Relaxed structures: Ta3Re on amorphous ZrO2

The learned potential PET-MAD made the oxide and the electrode by melting and quenching. DFT then relaxed the atoms toward forces of 0.1 eV/Å.

A periodic stack of oxide and electrode (O84Re18Ta52Zr42), relaxed in r2SCAN:
196
Lattice="10.5 0 0 0 10.5 0 0 0 26.1598" pbc="T T T"
Zr 1.564 2.347 0.16
Zr 9.466 5.358 0.414
Zr 9.384 10.375 0.406
Zr 7.015 3.034 0.512
O 2.809 3.898 0.709
O 0.666 6.394 1.028
O 5.468 9.621 0.971
O 3.032 1.221 1.083
O 0.372 3.751 1.218
O 2.861 9.052 1.16
O 3.357 6.43 1.295
O 6.044 7.104 1.348
O 8.222 1.427 1.425
O 0.413 1.132 1.524
O 5.639 1.738 1.564
O 5.545 4.308 1.575
O 8.272 4.155 1.83
O 8.355 9.361 1.927
O 8.76 6.593 1.978
Zr 1.876 5.074 2.221
Zr 4.388 8.052 2.237
Zr 6.7 0.124 2.32
Zr 2.13 0.284 2.62
Zr 6.952 5.685 2.646
Zr 9.933 2.685 2.832
Zr 5.041 2.947 3.22
O 3.218 4.024 3.428
Zr 9.229 8.024 3.354
O 0.495 9.228 3.392
O 3.106 9.224 3.587
O 5.629 9.214 3.64
O 0.249 4.355 3.684
O 5.194 6.675 3.695
O 3.646 1.278 3.807
O 2.438 6.566 3.759
O 1.171 1.751 3.902
O 6.326 1.244 3.992
O 6.587 4.101 3.97
O 7.769 6.768 4.234
O 9.086 1.588 4.372
O 8.143 9.229 4.674
O 10.44 7.017 4.793
Zr 1.642 8.154 4.765
Zr 3.906 5.724 5.072
Zr 6.438 7.915 5.184
Zr 4.151 10.146 5.172
Zr 2.57 2.771 5.341
Zr 7.652 0.57 5.434
O 4.573 3.658 5.378
O 1.875 10.069 5.727
Zr 0.246 0.959 5.754
Zr 10.471 5.14 5.807
O 3.705 8.058 5.771
O 2.213 4.825 5.903
O 0.418 3.035 6.098
O 5.832 6.097 6.058
Zr 6.521 4.048 6.197
O 6.027 9.821 6.232
O 8.565 4.532 6.329
O 3.803 1.303 6.351
O 6.76 2.041 6.539
O 9.057 0.518 7.04
Ta 2.367 0.475 7.703
Ta 3.291 7.962 7.828
Ta 5.158 1.518 7.919
Ta 2.753 5.196 7.905
Ta 5.63 6.467 8.047
Ta 0.932 2.948 8.115
Ta 7.862 1.826 8.425
Ta 8.559 4.667 8.417
Ta 6.783 9.536 8.37
Re 8.189 7.166 8.698
Ta 0.475 6.575 8.797
Ta 10.081 10.415 8.869
Re 5.733 4.049 9.048
Ta 3.489 2.816 9.692
Re 1.562 8.839 9.733
Ta 3.944 10.111 9.911
Re 1.751 1.103 10.342
Ta 10.056 2.49 10.297
Re 5.743 8.316 10.311
Ta 3.62 6.454 10.388
Re 5.761 1.463 10.486
Ta 1.624 4.561 10.665
Ta 6.781 6.022 10.726
Ta 9.054 8.316 10.762
Ta 7.51 3.327 10.935
Ta 8.128 0.44 10.97
Ta 9.444 5.349 11.097
Re 0.882 7.093 11.717
Ta 4.814 4.112 11.945
Ta 0.339 10.392 12.075
Ta 2.907 8.748 12.296
Re 3.893 1.107 12.392
Ta 1.859 2.659 12.703
Re 5.098 7.032 12.747
Ta 5.708 9.638 12.758
Re 7.925 7.228 12.945
Ta 9.415 2.46 12.978
Ta 6.551 1.853 13.118
Ta 7.473 4.555 13.541
Ta 2.729 5.63 13.479
Ta 10.406 5.32 13.666
Ta 8.579 9.8 13.655
Ta 0.686 8.2 14.151
Ta 4.184 3.079 14.41
Ta 2.708 0.282 14.641
Re 0.138 0.833 14.836
Ta 5.5 5.75 14.847
Re 5.411 0.536 15.088
Ta 3.574 7.911 15.16
Ta 8.231 1.663 15.348
Ta 1.368 3.167 15.327
Re 8.816 7.018 15.289
Ta 6.58 8.678 15.415
Re 1.197 6.122 15.918
Ta 9.342 4.303 16.162
Ta 6.251 3.114 16.384
Ta 3.73 4.872 16.618
Re 1.595 9.086 16.561
Ta 9.457 9.645 16.579
Re 3.846 2.127 16.844
Ta 7.244 5.819 17.047
Re 5.085 7.341 17.286
Ta 4.357 9.967 17.404
Ta 1.614 1.059 17.653
Ta 9.629 1.948 17.692
Ta 9.993 7.077 17.744
Re 7.443 8.439 17.74
Ta 6.966 0.529 17.789
Ta 1.346 4.092 17.826
Ta 2.579 7.163 17.939
O 1.411 0.553 19.568
O 4.414 10.084 19.613
O 9.468 1.998 19.692
O 10.029 6.979 19.712
O 6.82 0.781 19.845
O 1.026 4.313 19.843
O 2.403 7.46 19.937
Zr 6.465 9.042 20.175
O 7.69 4.261 20.271
Zr 2.473 9.461 20.311
O 4.347 4.827 20.36
Zr 9.57 5.076 20.459
Zr 0.958 2.315 20.619
Zr 2.59 5.582 20.793
Zr 6.071 5.558 20.75
Zr 7.928 2.319 21.053
O 2.988 1.777 21.204
O 5.503 7.499 21.188
Zr 4.838 0.908 21.255
O 8.249 8.947 21.252
O 5.938 2.609 21.571
Zr 9.956 7.926 21.585
O 0.969 9.234 21.727
O 9.865 3.36 21.755
O 0.571 6.129 21.869
O 8.495 6.234 21.886
O 3.597 9.557 22.007
O 2.058 3.972 22.137
O 6.108 10.045 22.1
O 3.14 6.506 22.549
O 0.848 1.33 22.645
O 8.434 1.131 22.728
O 5.967 5.229 22.724
Zr 4.465 7.992 23.068
Zr 2.65 2.308 23.216
O 7.823 3.594 23.191
Zr 7.773 9.694 23.211
O 4.509 1.451 23.341
O 9.676 8.854 23.458
Zr 5.752 3.199 23.598
Zr 1.353 5.293 23.614
O 6.828 7.781 23.638
Zr 7.756 5.731 23.744
Zr 9.58 2.627 23.813
Zr 0.903 9.962 23.82
O 3.858 3.784 24.298
O 2.277 8.592 24.285
O 9.937 5.47 24.382
O 1.081 3.313 24.474
O 5.032 9.479 24.611
O 2.469 0.945 24.841
O 10.162 0.999 24.999
O 2.366 5.978 25.131
O 4.808 6.968 25.052
O 6.144 1.803 25.183
O 6.227 4.46 25.249
O 7.825 9.718 25.34
Zr 4.519 0.562 25.598
O 8.79 3.433 25.583
O 7.939 6.519 25.643
Zr 6.453 8.089 25.737
Zr 4.259 5.161 25.913
O 0.335 9.11 25.976
Zr 1.911 7.756 26.145

A periodic stack of oxide and electrode (O84Re18Ta52Zr42), relaxed in r2SCAN:
196
Lattice="10.5 0 0 0 10.5 0 0 0 25.9131" pbc="T T T"
Zr 8.163 1.29 0.103
Zr 0.736 10.22 0.059
Zr 6.683 8.092 0.188
Zr 4.06 10.287 0.344
Zr 3.769 3.135 0.754
O 7.721 3.271 0.803
O 7.478 9.99 0.751
O 10.142 1.648 0.879
O 0.145 4.771 0.883
O 1.929 2.425 1.129
Zr 9.915 6.57 1.15
O 5.944 6.326 1.235
O 4.987 8.726 1.33
O 2.33 10.268 1.49
O 4.769 1.351 1.665
O 2.384 7.456 1.675
O 8.155 7.84 1.872
O 3.837 4.713 2.03
O 0.015 9.992 2.159
Zr 4.239 7.015 2.314
O 7.917 1.221 2.429
O 8.554 5.293 2.384
Zr 8.466 9.648 2.645
Zr 0.986 1.526 2.689
Zr 8.259 3.256 2.859
O 10.376 7.335 3.09
Zr 1.596 8.649 3.067
Zr 5.842 0.978 3.484
O 2.408 2.737 3.68
O 10.098 2.686 3.681
O 3.63 8.552 3.714
O 6.708 9.677 3.708
O 6.447 2.936 3.771
Zr 3.398 4.527 4
O 2.285 6.099 4.027
O 4.992 5.986 4.051
Zr 8.828 6.349 4.072
O 1.576 0.282 4.245
O 9.31 9.665 4.667
O 4.271 0.608 4.758
O 8.37 4.292 4.775
O 7.479 7.447 5.024
O 1.518 8.512 5.29
O 6.97 1.011 5.42
O 4.33 3.334 5.484
O 10.208 5.836 5.475
Zr 2.753 1.901 5.566
Zr 3.604 9.277 5.618
Zr 10.202 3.617 5.761
Zr 5.683 6.711 5.803
Zr 7.542 9.609 5.824
Zr 6.997 2.96 5.973
O 1.761 4.198 5.975
Zr 1.692 6.482 6.018
Zr 0.345 10.202 6.005
O 0.6 1.765 6.221
O 3.668 7.195 6.262
O 5.581 8.829 6.282
O 6.349 4.898 6.6
O 2.632 0.197 6.804
O 8.733 2.837 6.959
O 9.035 10.277 7.233
Ta 4.508 3.852 7.419
Re 9.601 6.126 7.517
Ta 1.833 4.341 8.226
Ta 3.748 6.56 8.361
Ta 5.931 8.612 8.391
Re 0.45 1.878 8.511
Ta 6.693 5.702 8.528
Ta 2.945 1.287 8.627
Re 0.894 7.256 8.671
Ta 7.654 0.186 8.842
Ta 10.291 9.634 8.848
Ta 5.69 2.115 8.989
Re 8.359 7.584 9.074
Re 8.62 2.607 9.299
Re 2.824 8.745 9.572
Ta 9.894 5.039 9.789
Ta 4.093 4.077 10.193
Re 4.93 10.15 10.155
Re 6.845 4.064 10.456
Re 1.501 0.19 10.61
Ta 1.282 3.133 10.756
Ta 2.248 6.005 10.883
Ta 5.215 7.104 10.873
Ta 9.588 0.925 11.216
Ta 0.158 7.891 11.155
Ta 7.786 9.045 11.18
Ta 6.88 1.461 11.441
Ta 8.099 6.216 11.547
Ta 3.524 1.295 11.806
Re 8.962 3.553 12.179
Ta 3.008 8.743 12.165
Re 5.866 4.596 12.674
Re 5.314 9.826 12.753
Ta 0.293 5.356 12.9
Ta 3.35 3.715 12.975
Re 3.75 6.233 13.234
Ta 1.029 2.339 13.33
Re 6.317 7.424 13.277
Ta 0.515 10.142 13.368
Ta 9.263 7.778 13.58
Re 7.72 10.028 13.562
Ta 5.708 2.121 13.732
Ta 8.695 1.822 14.196
Ta 7.99 5.265 14.239
Ta 1.554 7.709 14.189
Re 3.176 0.13 14.451
Ta 4.356 8.221 15.06
Ta 2.427 4.957 15.238
Ta 9.991 3.882 15.397
Re 5.412 5.717 15.555
Ta 6.381 0.359 15.73
Ta 7.428 7.777 15.684
Ta 0.817 1.424 15.818
Ta 3.734 2.275 15.841
Ta 9.369 9.819 15.812
Ta 6.68 3.377 15.953
Ta 10.413 6.584 15.997
Ta 1.72 9.363 16.492
Ta 2.936 6.853 17.152
Ta 8.31 5.178 17.318
Ta 8.537 2.185 17.52
Ta 1.393 3.532 17.501
Ta 4.332 4.316 17.537
Ta 4.421 9.537 17.664
Re 7.501 9.809 17.697
Ta 6.056 7.198 17.769
Ta 5.75 1.704 18.168
Ta 9.303 8.026 18.239
Ta 10.489 0.473 18.286
Ta 2.71 1.162 18.338
O 8.671 3.83 18.944
O 7.802 6.513 18.916
O 2.667 6.336 19.061
O 5.176 3.588 19.272
O 1.179 4.122 19.359
O 3.098 9.617 19.535
O 7.924 8.853 19.904
Zr 4.049 7.547 20.093
Zr 7.999 0.362 20.159
O 10.242 7.641 20.177
O 6.159 1.386 20.306
O 3.227 1.927 20.348
Zr 10.394 2.767 20.29
Zr 7.058 3.427 20.265
Zr 1.04 5.982 20.305
O 10.067 0.516 20.526
Zr 1.046 9.432 20.555
Zr 4.386 0.235 20.735
O 4.738 5.835 20.948
Zr 8.275 7.042 20.915
Zr 3.818 3.851 20.962
O 10.062 4.802 21.121
O 2.158 7.718 21.232
O 7.468 5.204 21.366
O 8.599 2.6 21.547
O 2.232 5.001 21.634
O 4.64 8.885 21.794
O 5.62 3.584 21.959
O 2.456 10.26 22.018
O 0.781 2.095 22.131
O 6.745 7.626 22.132
O 7.901 0.052 22.297
O 10.492 9.398 22.637
O 4.825 0.86 22.716
Zr 5.909 5.886 22.788
O 9.191 6.588 22.792
Zr 9.066 4.383 22.905
Zr 9.716 0.955 22.986
O 3.401 3.248 22.973
Zr 6.336 9.539 23.14
Zr 2.585 1.385 23.245
Zr 2.866 8.363 23.193
O 3.871 6.552 23.396
Zr 2.246 5.262 23.669
Zr 5.505 2.554 23.805
O 7.184 4.374 23.841
O 1.372 7.147 23.797
O 0.32 4.57 23.919
Zr 9.69 8.108 24.002
O 9.275 2.585 24.293
O 7.741 8.637 24.333
O 6.793 1.25 24.525
O 1.118 1.336 24.582
O 6.116 6.578 24.66
O 5.202 9.279 24.774
O 2.506 9.654 24.816
O 9.485 10.46 24.831
O 3.907 1.574 25.042
O 2.477 4.114 25.308
O 5.238 3.84 25.418
Zr 0.527 3.251 25.606
O 8.526 6.35 25.621
Zr 6.92 5.041 25.894
O 0.046 8.247 25.89

A periodic stack of oxide and electrode (O84Re18Ta52Zr42), relaxed in r2SCAN:
196
Lattice="10.5 0 0 0 10.5 0 0 0 25.6251" pbc="T T T"
O 8.939 4.119 0.087
Zr 2.199 5.566 0.141
Zr 7.584 2.535 0.169
Zr 3.684 8.486 0.344
O 0.242 1.171 0.402
O 5.659 1.944 0.628
O 4.402 6.256 0.597
O 6.484 8.371 0.643
Zr 1.811 2.506 0.733
O 6.474 4.521 0.794
O 8.139 0.696 0.851
O 8.122 6.567 1.036
O 2.292 7.196 1.583
O 9.219 9.082 1.611
Zr 4.741 4.002 1.655
O 3.069 1.221 1.786
O 2.423 4.298 1.898
Zr 4.999 0.453 1.972
Zr 8.87 4.904 2.112
Zr 9.715 0.732 2.223
O 4.022 8.993 2.299
O 8.352 2.819 2.371
O 0.197 5.684 2.402
Zr 0.49 7.977 2.514
Zr 7.498 7.885 2.611
O 0.805 2.266 2.672
O 0.869 10.022 2.807
O 5.21 2.451 2.85
O 5.675 7 2.886
O 6.606 9.922 2.855
Zr 3.705 7.135 3.231
O 7.772 5.823 3.511
O 4.503 4.911 3.641
Zr 2.228 0.9 3.68
Zr 1.27 4.2 3.772
O 9.41 7.832 3.793
O 4.236 0.415 4.135
O 1.757 7.668 4.086
O 9.375 0.924 4.223
O 2.731 2.789 4.34
O 9.842 4.01 4.279
Zr 8.281 2.703 4.599
O 6.899 8.062 4.691
Zr 4.846 2.851 4.76
Zr 6.112 5.976 4.819
Zr 6.21 10.106 4.831
O 6.616 1.508 4.859
O 6.569 3.966 5.064
O 4.267 7.18 5.22
O 1.93 5.214 5.443
O 1.595 0.536 5.666
Zr 8.654 7.794 5.723
O 8.016 9.872 6.1
Zr 1.533 7.161 6.156
Zr 10.143 0.289 6.299
O 10.445 8.689 6.278
O 7.809 6.001 6.384
O 4.492 1.888 6.53
O 8.979 2.147 6.474
O 5.138 9.65 6.548
O 2.675 8.718 6.855
Zr 3.272 0.267 7.03
Ta 4.559 7.768 7.211
Re 2.62 4.657 7.431
Ta 9.084 4.981 7.716
Ta 6.861 9.591 7.835
Ta 4.352 2.905 8.241
Ta 6.953 6.806 8.216
Ta 8.481 1.921 8.408
Ta 1.327 2.659 8.448
Ta 10.006 8.025 8.384
Ta 2.349 8.548 8.996
Ta 1.152 5.747 9.191
Ta 4.349 5.693 9.164
Re 7.261 4.052 9.336
Re 6.214 0.935 9.509
Ta 0.151 0.263 9.619
Ta 3.327 0.992 10.036
Ta 4.919 8.756 10.065
Ta 8.993 6.114 10.214
Ta 8.11 8.953 10.227
Ta 9.954 3.393 10.261
Ta 2.675 3.868 10.614
Re 0.394 7.964 10.868
Ta 5.438 3.027 10.966
Ta 6.297 6.529 11.207
Re 2.844 6.867 11.204
Ta 8.031 1.427 11.341
Re 1.141 1.827 11.513
Re 2.389 9.756 11.684
Re 7.889 4.484 12.049
Re 9.952 9.996 12.228
Ta 0.459 5.096 12.252
Ta 5.332 0.427 12.36
Re 4.534 4.912 12.405
Ta 7.141 8.981 12.618
Ta 9.037 7.114 12.844
Re 4.417 7.99 12.858
Ta 3.393 2.367 13.161
Ta 9.591 2.438 13.364
Re 1.348 8.147 13.354
Ta 6.533 3.029 13.711
Re 1.039 0.553 13.927
Ta 2.549 5.64 13.859
Ta 6.191 6.089 14.206
Ta 3.474 10.036 14.212
Re 7.797 0.66 14.296
Re 8.761 4.77 14.525
Ta 9.384 9.121 14.779
Ta 6.051 9.011 14.977
Ta 0.867 3.621 15.143
Re 0.331 6.591 15.054
Ta 5.44 1.347 15.527
Ta 3.653 7.425 15.504
Ta 4.229 4.149 15.586
Re 8.154 7.016 15.824
Ta 2.554 1.491 15.991
Ta 1.597 9.132 16.073
Ta 10.276 0.696 16.334
Ta 8.367 2.52 16.256
Ta 6.838 4.631 16.759
Ta 2.009 5.494 17.048
Ta 9.7 5.137 17.087
Ta 4.269 9.899 17.095
Ta 5.704 7.161 17.229
Ta 7.622 9.536 17.212
Re 3.228 3.154 17.713
Ta 10.242 8.043 17.658
Ta 0.587 2.93 18.042
O 7.377 3.048 18.303
Ta 1.722 0.279 18.466
Zr 5.985 1.565 18.512
Ta 2.799 7.94 18.56
Ta 8.025 6.839 18.693
O 7.263 10.426 19.024
O 2.521 5.878 19.138
O 4.819 7.088 19.104
O 4.535 2.936 19.348
Zr 4.452 5.096 19.399
O 0.8 7.761 19.462
O 4.75 0.266 19.575
Zr 0.464 5.654 19.757
O 0.116 10.308 19.807
Zr 8.289 4.038 19.865
Zr 5.587 8.9 19.879
O 10.336 3.399 19.973
O 7.489 7.953 20.321
Zr 8.724 9.709 20.401
O 2.351 0.46 20.47
O 8.936 5.942 20.499
O 6.488 5.154 20.725
O 3.235 8.223 20.663
Zr 0.58 1.702 20.997
O 2.361 2.909 21.007
Zr 1.372 9.129 21.047
Zr 3.976 1.615 21.062
O 8.987 1.181 21.187
O 6.082 2.263 21.242
O 4.034 5.188 21.516
O 6.922 10.072 21.648
O 9.79 8.455 21.715
O 1.268 5.71 21.827
O 5.518 7.77 21.816
Zr 7.541 6.661 22.029
O 8.092 3.661 22.155
Zr 5.778 4.041 22.373
Zr 3.566 7.035 22.409
O 0.874 0.213 22.477
Zr 7.54 1.488 22.541
O 0.442 3.048 22.642
Zr 2.202 4.12 22.688
O 4.509 0.412 22.781
O 4.024 2.978 22.859
O 1.847 8.143 22.862
O 9.136 5.951 23.207
Zr 5.783 9.326 23.245
O 6.355 5.609 23.526
Zr 0.033 7.422 23.467
Zr 9.562 3.96 23.762
O 3.021 5.655 23.893
O 7.361 7.957 23.863
O 6.318 2.736 23.96
O 8.811 2.087 24.132
O 4.452 7.964 24.093
O 7.049 0.138 24.176
O 9.857 9.14 24.433
Zr 0.955 0.053 24.464
Zr 4.476 1.709 24.549
O 2.439 1.443 24.641
O 1.124 3.965 24.914
O 0.638 6.623 25.156
O 1.97 9.215 25.449
Zr 8.122 9.376 25.438
Zr 6.384 6.424 25.458
O 3.68 3.441 25.617
O 4.604 10.29 25.578

A periodic stack of oxide and electrode (O84Re18Ta52Zr42), relaxed in r2SCAN:
196
Lattice="10.5 0 0 0 10.5 0 0 0 26.1584" pbc="T T T"
O 4.46 2.266 0.079
O 2.426 0.26 0.434
Zr 9.605 3.908 0.521
Zr 3.392 7.23 0.469
Zr 8.591 8.993 0.525
O 4.704 8.802 0.643
Zr 6.574 5.506 0.665
O 1.023 2.588 0.758
O 8.424 2.088 1.001
O 1.703 8.179 1
Zr 6.314 2.075 1.245
O 10.34 10.402 1.251
O 0.501 5.014 1.382
O 7.045 7.576 1.446
O 4.863 6.178 1.527
O 9.539 7.662 1.696
O 5.232 0.516 1.897
O 3.093 3.765 1.911
O 5.806 3.955 2.028
O 8.147 5.056 1.984
O 7.756 9.947 2.1
Zr 0.74 6.741 2.288
Zr 1.799 9.947 2.327
Zr 5.761 9.087 2.464
Zr 9.133 0.973 2.737
O 2.732 6.575 2.685
Zr 1.584 2.675 2.773
Zr 4.088 5.061 3.067
O 9.835 3.036 3.152
Zr 8.115 7.025 3.167
O 3.666 9.171 3.229
O 2.964 1.229 3.257
O 7.195 1.909 3.261
O 0.612 0.812 3.482
O 1.074 8.489 3.598
Zr 7.157 3.921 3.66
O 6.067 7.535 3.837
O 10.186 6.158 4.015
O 1.609 3.962 4.25
O 6.049 10.054 4.468
O 5.372 4.266 4.574
O 7.761 5.61 4.574
Zr 4.065 0.313 4.715
O 8.989 0.49 4.75
Zr 2.758 7.816 4.706
O 8.386 8.234 4.739
Zr 10.235 4.04 4.913
O 3.528 5.96 4.923
O 8.048 3.231 5.42
Zr 7.237 1.168 5.539
O 2.23 9.979 5.472
O 5.232 1.761 5.615
Zr 0.379 0.365 5.766
Zr 6.355 8.234 5.815
Zr 9.835 7.286 5.861
O 4.258 8.788 5.899
O 0.201 2.429 6.201
O 1.369 7.346 6.152
Zr 4.171 4.647 6.405
O 9.591 5.291 6.464
Zr 7.361 5.163 6.667
O 5.601 6.359 6.654
O 10.023 9.215 6.659
O 2.136 4.464 6.894
O 6.926 9.878 7.018
O 8.014 7.368 7.196
Ta 3.125 9.814 7.468
Ta 4.772 1.739 7.576
Ta 2.112 2.56 7.726
Ta 9.591 2.171 8.087
Re 1.065 8.046 8.16
Ta 8.675 9.279 8.225
Re 7.329 1.026 8.325
Ta 9.716 4.722 8.411
Ta 2.249 5.667 8.536
Ta 4.928 6.46 8.724
Re 6.753 3.758 8.812
Ta 0.881 0.201 9.022
Ta 5.415 9.512 9.044
Ta 7.61 6.669 9.388
Ta 4.061 3.766 9.695
Ta 3.287 0.998 10.037
Ta 2.68 8.378 10.125
Ta 1.019 3.078 10.205
Ta 0.098 6.289 10.218
Ta 6.065 1.786 10.367
Re 10.037 8.837 10.435
Re 9.275 0.991 10.622
Ta 8.636 3.859 10.772
Ta 7.385 9.503 10.894
Re 2.838 5.724 11.114
Ta 5.303 7.396 11.413
Ta 6.036 4.723 11.755
Re 4.82 10.085 11.785
Ta 1.395 0.097 11.951
Ta 8.331 6.976 12.078
Re 0.31 5.081 12.637
Ta 0.814 7.632 12.573
Ta 4.718 2.356 12.677
Ta 10.099 2.404 12.743
Ta 2.229 2.839 12.701
Ta 7.325 1.555 12.786
Ta 9.347 9.879 13.014
Re 3.417 8.017 13.281
Ta 8.321 4.481 13.621
Ta 3.547 5.282 13.559
Ta 6.601 8.987 13.647
Ta 3.329 0.085 13.959
Ta 6.201 6.332 14.316
Ta 9.124 7.167 14.706
Re 8.566 2.216 14.946
Ta 5.912 3.682 15.003
Ta 1.077 9.253 15.036
Re 0.79 1.328 15.078
Re 3.226 2.559 15.116
Ta 0.553 3.995 15.066
Ta 5.688 0.813 15.239
Ta 1.659 6.628 15.206
Ta 8.646 10.123 15.604
Ta 4.168 8.233 15.732
Re 3.31 4.906 16.414
Re 7.006 8.101 16.406
Ta 8.198 4.836 16.462
Re 3.021 0.232 16.684
Re 7.052 1.815 17.135
Ta 10.053 8.036 17.164
Re 9.534 2.34 17.253
Ta 0.333 5.333 17.417
Ta 5.448 6.11 17.433
Ta 4.505 2.591 17.461
Re 0.502 0.106 17.579
Ta 1.627 2.645 17.598
Ta 2.226 7.976 17.688
Ta 5.431 9.98 17.764
Ta 8.268 10.212 18.262
Ta 8.018 6.853 18.53
O 1.076 4.173 19.111
O 3.344 2.61 19.207
Zr 3.059 4.762 19.45
O 2.192 6.691 19.529
O 2.182 9.05 19.514
O 4.8 9.54 19.59
O 4.811 6.101 19.658
Zr 3.005 0.545 19.779
O 7.884 5.204 19.856
Zr 9.711 4.498 20.114
Zr 0.419 7.84 20.073
O 8.311 0.042 20.233
O 7.407 7.652 20.196
Zr 10.276 0.859 20.265
O 9.062 2.553 20.307
Zr 3.675 7.955 20.513
Zr 6.557 9.558 20.833
Zr 6.402 5.954 21.043
O 1.494 1.651 21.158
O 10.18 6.289 21.161
O 5.938 0.908 21.259
O 10.495 9.486 21.329
O 3.247 9.91 21.545
Zr 7.412 2.106 21.559
O 2.716 4.398 21.57
O 6.468 3.974 21.668
O 5.412 8.034 21.78
O 10.098 3.917 22.192
O 2.568 7.424 22.166
Zr 1.459 3.199 22.564
O 7.604 9.052 22.63
O 5.009 5.847 22.688
O 8.788 1.05 22.802
O 7.612 6.146 22.902
Zr 9.523 9.483 23.152
Zr 2.704 9.239 23.306
Zr 9.828 5.763 23.374
O 6.749 2.409 23.505
Zr 3.109 5.854 23.549
O 1.255 5.057 23.727
Zr 6.441 7.621 23.685
O 10.182 7.68 23.672
Zr 5.953 4.276 23.774
O 1.045 10.195 23.941
O 4.026 3.939 24.106
O 4.277 10.093 24.145
O 1.912 2.299 24.424
O 3.352 7.651 24.579
Zr 8.055 1.596 24.759
O 5.876 6.08 25.046
O 9.824 2.52 25.059
O 7.603 8.258 25.132
O 9.255 10.363 25.121
O 9.182 5.216 25.241
Zr 0.651 0.912 25.57
O 6.552 0.679 25.8
O 6.892 3.691 25.751
O 2.914 5.45 25.772
Zr 2.886 3.432 25.898
Zr 4.445 0.195 25.991
